Relaxed structures: Cmcm VB(010) on Fm-3m TaN(100)

9 cells of VB(010) on 8 of TaN(100), with [100] along [001]; the film is strained by −1.0% and −3.5% in the plane and +0.8% along its normal. The learned potential PET-MAD placed the film on the substrate, for up to three pairs of terminations. DFT then relaxed up to 6 Å on each side of the interface, with the rest of the substrate held and the rest of the film rigid, and the same atoms of each slab alone.

The interface (54 B, 48 N, 48 Ta and 54 V atoms), relaxed in r2SCAN+rVV10:
204
Lattice="6.2063 6.2063 0 -6.2063 6.2063 0 0 0 38.4" pbc="T T F"
N -0.277 3.003 7.25
N 2.826 3.003 7.25
N -3.381 6.106 7.25
N -0.277 6.106 7.25
N 2.826 6.106 7.25
N 5.929 6.106 7.25
N -0.277 9.209 7.25
N 2.826 9.209 7.25
Ta 1.272 1.448 7.612
Ta -1.831 4.551 7.612
Ta 1.272 4.551 7.612
Ta 4.376 4.551 7.612
Ta -1.831 7.654 7.612
Ta 1.272 7.654 7.612
Ta 4.376 7.654 7.612
Ta 1.272 10.757 7.612
Ta -0.238 3.025 9.537
Ta 2.865 3.025 9.537
Ta -3.341 6.128 9.537
Ta -0.238 6.128 9.537
Ta 2.865 6.128 9.537
Ta 5.969 6.128 9.537
Ta -0.238 9.231 9.537
Ta 2.865 9.231 9.537
N 1.314 1.476 9.788
N -1.789 4.58 9.788
N 1.314 4.58 9.788
N 4.418 4.579 9.788
N -1.789 7.683 9.788
N 1.314 7.683 9.788
N 4.418 7.683 9.788
N 1.314 10.786 9.788
N -0.301 3.011 11.791
N 2.802 3.011 11.791
N -3.404 6.114 11.791
N -0.301 6.114 11.791
N 2.802 6.114 11.791
N 5.905 6.114 11.791
N -0.301 9.217 11.791
N 2.802 9.217 11.791
Ta 1.259 1.462 12.003
Ta -1.844 4.565 12.003
Ta 1.259 4.565 12.003
Ta 4.362 4.565 12.003
Ta -1.844 7.668 12.003
Ta 1.259 7.668 12.003
Ta 4.362 7.668 12.003
Ta 1.259 10.771 12.003
Ta 2.989 3.045 13.988
Ta -0.046 3.083 13.964
Ta -3.199 6.219 13.967
Ta -0.04 6.201 13.956
Ta 3.001 6.242 13.979
Ta 6.142 6.197 13.966
Ta -0.049 9.277 13.971
Ta 3.021 9.291 13.969
N -1.633 4.647 14.234
N 4.539 4.626 14.164
N 1.446 1.52 14.345
N 1.49 4.64 14.274
N -1.631 7.742 14.269
N 4.579 7.742 14.278
N 1.458 10.847 14.277
N 1.464 7.752 14.35
N -0.123 3.05 16.169
N -3.249 6.17 16.171
N -0.103 6.21 16.155
N 2.967 9.283 16.176
N 2.999 3.097 16.329
N 2.985 6.154 16.327
N 6.076 6.19 16.325
N -0.151 9.272 16.324
Ta -1.659 4.641 16.396
Ta 4.571 4.651 16.38
Ta 1.414 1.509 16.548
Ta 1.334 4.634 16.453
Ta -1.675 7.655 16.46
Ta 4.525 7.753 16.477
Ta 1.417 10.832 16.478
Ta 1.422 7.732 16.559
N 4.54 4.632 18.302
Ta -0.156 6.145 18.436
Ta 3.029 9.331 18.43
Ta -0.144 3.103 18.452
Ta -3.194 6.157 18.452
Ta 0.009 0.1 18.599
Ta 2.851 2.941 18.588
N -1.666 4.634 18.649
Ta 2.854 6.323 18.597
Ta 0.019 9.158 18.594
N 1.53 4.633 18.674
N 4.537 7.644 18.71
N -1.665 7.828 18.686
N 1.348 10.837 18.713
N 1.432 7.737 19.144
N 1.427 1.525 19.195
V -1.667 4.635 20.686
V 2.436 4.641 20.77
V 4.531 6.74 20.775
V -1.661 8.739 20.771
V 2.396 8.699 20.849
V 0.439 10.834 20.774
V 0.484 2.484 20.868
V -3.82 6.786 20.866
V 0.475 6.777 20.851
B -1.665 2.576 21.536
B -3.727 4.638 21.536
B 0.394 4.633 21.534
B 4.538 4.635 21.51
B -1.67 6.695 21.533
B 0.363 0.459 21.569
B 2.508 2.604 21.567
B 2.488 6.685 21.572
B 0.383 8.791 21.573
B -0.653 1.525 22.512
B -2.697 3.605 22.479
B 1.444 3.622 22.51
B -4.778 5.65 22.513
B -0.637 5.665 22.477
B 3.511 5.661 22.497
B -2.681 7.746 22.509
B 1.436 7.738 22.537
B -0.642 9.815 22.497
V 1.436 1.533 23.214
V -0.632 3.601 23.202
V 3.511 3.607 23.218
V -2.702 5.67 23.201
V 1.435 5.661 23.225
V 5.566 5.663 23.217
V -0.642 7.737 23.224
V 3.512 7.739 23.225
V 1.436 9.815 23.225
V -0.634 1.532 24.862
V -2.702 3.601 24.859
V 1.436 3.602 24.862
V -4.771 5.669 24.862
V -0.633 5.67 24.859
V 3.505 5.669 24.864
V -2.701 7.739 24.862
V 1.435 7.738 24.863
V -0.634 9.808 24.864
B 1.435 1.532 25.558
B -0.633 3.601 25.558
B 3.504 3.601 25.558
B -2.702 5.67 25.558
B 1.435 5.67 25.558
B 5.573 5.67 25.558
B -0.633 7.739 25.558
B 3.504 7.739 25.558
B 1.435 9.807 25.558
B 0.401 2.567 26.556
B -1.668 4.636 26.556
B 2.47 4.636 26.556
B -3.737 6.704 26.556
B 0.401 6.704 26.556
B 4.538 6.704 26.556
B -1.668 8.773 26.556
B 2.47 8.773 26.556
B 0.401 10.842 26.556
V 0.401 0.498 27.248
V -1.668 2.567 27.248
V 2.47 2.567 27.248
V -3.736 4.636 27.248
V 0.401 4.636 27.248
V 4.539 4.636 27.248
V -1.668 6.705 27.248
V 2.47 6.705 27.248
V 0.401 8.774 27.248
V 0.403 2.567 28.873
V -1.666 4.636 28.873
V 2.472 4.636 28.873
V -3.734 6.705 28.873
V 0.403 6.705 28.873
V 4.54 6.705 28.873
V -1.666 8.774 28.873
V 2.472 8.773 28.873
V 0.403 10.842 28.873
B 0.403 0.498 29.586
B -1.666 2.567 29.586
B 2.471 2.567 29.586
B -3.735 4.636 29.586
B 0.403 4.636 29.586
B 4.54 4.636 29.586
B -1.666 6.704 29.586
B 2.471 6.704 29.586
B 0.403 8.773 29.586
B -0.631 1.531 30.579
B -2.7 3.6 30.579
B 1.437 3.6 30.579
B -4.769 5.669 30.579
B -0.631 5.669 30.579
B 3.506 5.669 30.579
B -2.7 7.738 30.579
B 1.437 7.738 30.579
B -0.631 9.806 30.579
V 1.437 1.533 31.197
V -0.632 3.602 31.197
V 3.506 3.602 31.197
V -2.701 5.671 31.197
V 1.437 5.671 31.197
V 5.574 5.671 31.197
V -0.632 7.74 31.197
V 3.506 7.74 31.197
V 1.437 9.809 31.197

The strained slab of Cmcm VB(010) alone (54 B and 54 V atoms), relaxed in r2SCAN+rVV10:
108
Lattice="6.2063 6.2063 0 -6.2063 6.2063 0 0 0 24" pbc="T T F"
V 0.296 2.546 6.808
V -1.773 4.615 6.808
V 2.364 4.615 6.808
V -3.842 6.684 6.808
V 0.295 6.683 6.808
V 4.433 6.683 6.807
V -1.773 8.752 6.808
V 2.365 8.752 6.808
V 0.295 10.822 6.808
B 0.296 0.477 7.465
B -1.773 2.546 7.465
B 2.364 2.546 7.465
B -3.842 4.615 7.465
B 0.296 4.615 7.465
B 4.433 4.615 7.465
B -1.773 6.684 7.465
B 2.364 6.684 7.465
B 0.296 8.752 7.465
B -0.739 1.512 8.444
B -2.807 3.58 8.444
B 1.33 3.58 8.444
B -4.876 5.649 8.444
B -0.739 5.649 8.445
B 3.399 5.649 8.444
B -2.807 7.718 8.444
B 1.33 7.718 8.444
B -0.739 9.787 8.444
V 1.33 1.512 9.157
V -0.739 3.58 9.157
V 3.399 3.58 9.157
V -2.808 5.649 9.157
V 1.33 5.649 9.157
V 5.467 5.649 9.157
V -0.739 7.718 9.157
V 3.399 7.718 9.157
V 1.33 9.787 9.157
V -0.739 1.512 10.81
V -2.808 3.58 10.81
V 1.33 3.58 10.81
V -4.876 5.649 10.81
V -0.739 5.649 10.81
V 3.399 5.649 10.81
V -2.808 7.718 10.81
V 1.33 7.718 10.81
V -0.739 9.787 10.81
B 1.33 1.512 11.502
B -0.739 3.58 11.502
B 3.399 3.58 11.502
B -2.808 5.649 11.502
B 1.33 5.649 11.502
B 5.467 5.649 11.502
B -0.739 7.718 11.502
B 3.399 7.718 11.502
B 1.33 9.787 11.502
B 0.295 2.546 12.5
B -1.773 4.615 12.5
B 2.364 4.615 12.5
B -3.842 6.684 12.5
B 0.295 6.684 12.5
B 4.433 6.684 12.5
B -1.773 8.752 12.5
B 2.364 8.752 12.5
B 0.295 10.821 12.5
V 0.296 0.478 13.192
V -1.773 2.546 13.192
V 2.364 2.546 13.192
V -3.842 4.615 13.192
V 0.296 4.615 13.192
V 4.433 4.615 13.192
V -1.773 6.684 13.192
V 2.364 6.684 13.192
V 0.296 8.753 13.192
V 0.297 2.546 14.817
V -1.771 4.615 14.817
V 2.366 4.615 14.817
V -3.84 6.684 14.817
V 0.298 6.684 14.817
V 4.435 6.684 14.817
V -1.771 8.753 14.817
V 2.366 8.753 14.817
V 0.297 10.822 14.817
B 0.297 0.477 15.53
B -1.772 2.546 15.53
B 2.366 2.546 15.53
B -3.841 4.615 15.53
B 0.297 4.615 15.53
B 4.434 4.615 15.53
B -1.772 6.684 15.53
B 2.366 6.684 15.53
B 0.297 8.752 15.53
B -0.737 1.511 16.523
B -2.806 3.579 16.523
B 1.332 3.579 16.523
B -4.874 5.648 16.523
B -0.737 5.648 16.523
B 3.401 5.648 16.523
B -2.806 7.717 16.523
B 1.332 7.717 16.523
B -0.737 9.786 16.523
V 1.331 1.513 17.141
V -0.737 3.581 17.141
V 3.4 3.581 17.141
V -2.806 5.65 17.141
V 1.331 5.65 17.141
V 5.469 5.65 17.141
V -0.737 7.719 17.141
V 3.4 7.719 17.141
V 1.331 9.788 17.141

The interface (54 B, 48 N, 48 Ta and 54 V atoms), relaxed in r2SCAN+rVV10:
204
Lattice="6.2063 6.2063 0 -6.2063 6.2063 0 0 0 38.4" pbc="T T F"
N -0.277 3.003 7.021
N 2.826 3.003 7.021
N -3.381 6.106 7.021
N -0.277 6.106 7.021
N 2.826 6.106 7.021
N 5.929 6.106 7.021
N -0.277 9.209 7.021
N 2.826 9.209 7.021
Ta 1.272 1.448 7.382
Ta -1.831 4.551 7.382
Ta 1.272 4.551 7.382
Ta 4.376 4.551 7.382
Ta -1.831 7.654 7.382
Ta 1.272 7.654 7.382
Ta 4.376 7.654 7.382
Ta 1.272 10.757 7.382
Ta -0.238 3.025 9.307
Ta 2.865 3.025 9.307
Ta -3.341 6.128 9.307
Ta -0.238 6.128 9.307
Ta 2.865 6.128 9.307
Ta 5.969 6.128 9.307
Ta -0.238 9.231 9.307
Ta 2.865 9.231 9.307
N 1.314 1.476 9.559
N -1.789 4.58 9.559
N 1.314 4.58 9.559
N 4.418 4.579 9.559
N -1.789 7.683 9.559
N 1.314 7.683 9.559
N 4.418 7.683 9.559
N 1.314 10.786 9.559
N -0.301 3.011 11.562
N 2.802 3.011 11.562
N -3.404 6.114 11.562
N -0.301 6.114 11.562
N 2.802 6.114 11.562
N 5.905 6.114 11.562
N -0.301 9.217 11.562
N 2.802 9.217 11.562
Ta 1.259 1.462 11.774
Ta -1.844 4.565 11.774
Ta 1.259 4.565 11.774
Ta 4.362 4.565 11.774
Ta -1.844 7.668 11.774
Ta 1.259 7.668 11.774
Ta 4.362 7.668 11.774
Ta 1.259 10.771 11.774
Ta -0.263 2.825 13.827
Ta 2.828 5.918 13.833
Ta -3.19 6.098 13.831
Ta -0.487 6.127 13.794
Ta 5.911 6.324 13.8
N -4.709 7.644 13.847
N 4.143 7.686 13.845
Ta -0.084 9.203 13.83
N -1.605 10.755 13.843
N 1.243 10.996 13.839
Ta 2.813 3.201 13.861
N -1.816 4.334 13.88
N 1.04 4.587 13.872
N 1.279 7.436 13.867
N -1.851 7.888 13.891
Ta 2.628 9.228 13.88
Ta 1.186 1.494 15.95
Ta 4.307 4.606 15.948
Ta 4.457 7.63 15.95
Ta 1.308 10.705 15.948
Ta 1.353 4.538 15.994
Ta -1.848 4.679 15.994
N -0.227 6.091 15.967
N 5.963 6.078 16.009
Ta -1.798 7.562 16.008
Ta 1.243 7.733 15.99
N 2.864 2.962 16.123
N -0.312 3.058 16.076
N -3.434 6.156 16.07
N 2.794 6.159 16.083
N -0.311 9.247 16.069
N 2.88 9.194 16.131
N 1.231 1.439 18.034
N 4.411 4.615 18.032
N 4.421 7.629 18.034
N 1.243 10.811 18.033
N -1.808 4.596 18.108
N 1.245 4.601 18.104
N -1.798 7.65 18.109
N 1.247 7.653 18.11
Ta 2.829 3.034 18.488
Ta 2.822 9.226 18.492
Ta -0.291 3.001 18.703
Ta -3.393 6.126 18.706
Ta 2.845 6.13 18.703
Ta 5.935 6.126 18.742
Ta -0.278 9.253 18.704
Ta -0.269 6.124 18.954
B 3.91 4.096 20.349
B 1.77 10.311 20.347
B 1.775 1.959 20.363
B 3.91 8.171 20.359
B -0.267 4.157 20.609
B -2.248 6.134 20.615
B 1.707 6.131 20.609
B -0.268 8.113 20.613
B 5.938 6.135 20.858
V -2.333 4.066 20.966
V 1.803 4.062 20.951
V -2.332 8.199 20.956
V 1.803 8.201 20.953
V -0.265 1.975 21.15
V -0.266 10.293 21.149
V -4.428 6.134 21.151
V 3.891 6.132 21.151
V -0.267 6.135 21.379
V 1.81 2.002 22.724
V 3.867 4.059 22.721
V 3.868 8.208 22.723
V 1.81 10.266 22.721
V -0.266 4.06 22.813
V -2.34 6.133 22.815
V 1.808 6.135 22.812
V -0.264 8.208 22.814
V 5.941 6.134 22.883
B -2.343 4.056 23.432
B 1.808 4.062 23.433
B -2.337 8.206 23.433
B 1.813 8.212 23.433
B -0.261 2.002 23.473
B -4.397 6.137 23.473
B -0.265 6.134 23.545
B 3.867 6.131 23.473
B -0.268 10.267 23.473
B 0.787 0.979 24.491
B -1.31 3.027 24.472
B 2.839 3.031 24.454
B -3.372 5.088 24.473
B 0.78 5.09 24.497
B 4.89 5.082 24.49
B -1.309 7.179 24.497
B 2.842 7.18 24.472
B 0.782 9.241 24.472
V 0.774 3.033 25.183
V -1.306 5.093 25.185
V 2.836 5.096 25.182
V -3.366 7.172 25.183
V 0.777 7.175 25.185
V 4.906 7.169 25.179
V -1.303 9.235 25.183
V 2.839 9.237 25.181
V 0.77 11.305 25.179
V 0.77 0.962 26.805
V -1.299 3.031 26.805
V 2.838 3.031 26.805
V -3.368 5.1 26.805
V 0.77 5.1 26.805
V 4.907 5.1 26.805
V -1.299 7.169 26.805
V 2.838 7.169 26.805
V 0.77 9.237 26.805
B 0.77 3.031 27.499
B -1.298 5.099 27.499
B 2.839 5.099 27.499
B -3.367 7.168 27.499
B 0.77 7.168 27.499
B 4.908 7.168 27.499
B -1.298 9.237 27.499
B 2.839 9.237 27.499
B 0.77 11.306 27.499
B 1.805 1.996 28.519
B -0.264 4.064 28.519
B 3.874 4.064 28.519
B -2.333 6.133 28.519
B 1.805 6.133 28.519
B 5.942 6.133 28.519
B -0.264 8.202 28.519
B 3.874 8.202 28.519
B 1.805 10.271 28.519
V -0.264 1.995 29.169
V -2.333 4.064 29.169
V 1.805 4.064 29.169
V -4.402 6.133 29.169
V -0.264 6.133 29.169
V 3.873 6.133 29.169
V -2.333 8.202 29.169
V 1.805 8.202 29.169
V -0.264 10.27 29.169
V 1.806 1.998 30.911
V -0.263 4.066 30.911
V 3.875 4.066 30.911
V -2.331 6.135 30.911
V 1.806 6.135 30.911
V 5.944 6.135 30.911
V -0.263 8.204 30.911
V 3.875 8.204 30.911
V 1.806 10.273 30.911
B -0.262 1.996 31.297
B -2.331 4.065 31.297
B 1.807 4.065 31.297
B -4.399 6.134 31.297
B -0.262 6.134 31.297
B 3.876 6.134 31.297
B -2.331 8.202 31.297
B 1.807 8.202 31.297
B -0.262 10.271 31.297

The strained slab of Cmcm VB(010) alone (54 B and 54 V atoms), relaxed in r2SCAN+rVV10:
108
Lattice="6.2063 6.2063 0 -6.2063 6.2063 0 0 0 24" pbc="T T F"
B 1.818 2.01 6.611
B -0.251 4.079 6.611
B 3.887 4.079 6.611
B -2.319 6.148 6.611
B 1.818 6.148 6.611
B 5.956 6.148 6.611
B -0.25 8.217 6.611
B 3.887 8.217 6.611
B 1.818 10.285 6.611
V -0.251 2.011 7.079
V -2.32 4.079 7.079
V 1.818 4.079 7.079
V -4.388 6.148 7.079
V -0.251 6.148 7.079
V 3.887 6.148 7.079
V -2.319 8.217 7.079
V 1.818 8.217 7.079
V -0.251 10.286 7.079
V 1.818 2.01 8.813
V -0.251 4.079 8.813
V 3.886 4.079 8.813
V -2.32 6.148 8.813
V 1.818 6.148 8.813
V 5.955 6.148 8.813
V -0.251 8.217 8.813
V 3.886 8.217 8.813
V 1.818 10.285 8.813
B -0.251 2.01 9.46
B -2.32 4.079 9.46
B 1.818 4.079 9.46
B -4.389 6.148 9.46
B -0.251 6.148 9.46
B 3.886 6.148 9.46
B -2.32 8.217 9.46
B 1.818 8.217 9.46
B -0.251 10.285 9.46
B 0.783 0.976 10.49
B -1.286 3.045 10.49
B 2.852 3.045 10.49
B -3.354 5.114 10.49
B 0.783 5.114 10.49
B 4.921 5.114 10.49
B -1.286 7.182 10.49
B 2.852 7.182 10.49
B 0.783 9.251 10.49
V 0.783 3.045 11.19
V -1.286 5.114 11.19
V 2.852 5.114 11.19
V -3.354 7.182 11.19
V 0.783 7.182 11.19
V 4.921 7.182 11.19
V -1.285 9.251 11.19
V 2.852 9.251 11.19
V 0.783 11.32 11.19
V 0.783 0.976 12.814
V -1.286 3.045 12.814
V 2.852 3.045 12.814
V -3.355 5.114 12.814
V 0.783 5.114 12.814
V 4.921 5.114 12.814
V -1.286 7.182 12.814
V 2.852 7.182 12.814
V 0.783 9.251 12.814
B 0.784 3.045 13.509
B -1.285 5.113 13.509
B 2.852 5.113 13.509
B -3.354 7.182 13.509
B 0.783 7.182 13.509
B 4.921 7.182 13.509
B -1.285 9.251 13.509
B 2.852 9.251 13.509
B 0.783 11.32 13.509
B 1.818 2.009 14.529
B -0.251 4.078 14.529
B 3.887 4.078 14.529
B -2.319 6.147 14.529
B 1.818 6.147 14.529
B 5.956 6.147 14.529
B -0.251 8.216 14.529
B 3.887 8.216 14.529
B 1.818 10.284 14.529
V -0.251 2.009 15.179
V -2.32 4.078 15.179
V 1.818 4.078 15.179
V -4.388 6.147 15.179
V -0.251 6.147 15.179
V 3.887 6.147 15.179
V -2.32 8.215 15.179
V 1.818 8.215 15.179
V -0.251 10.284 15.179
V 1.819 2.011 16.921
V -0.249 4.08 16.921
V 3.888 4.08 16.921
V -2.318 6.149 16.921
V 1.819 6.149 16.921
V 5.957 6.149 16.921
V -0.249 8.218 16.921
V 3.888 8.218 16.921
V 1.819 10.287 16.921
B -0.249 2.01 17.307
B -2.317 4.079 17.307
B 1.82 4.079 17.307
B -4.386 6.147 17.307
B -0.249 6.147 17.307
B 3.889 6.147 17.307
B -2.318 8.216 17.307
B 1.82 8.216 17.307
B -0.249 10.285 17.307
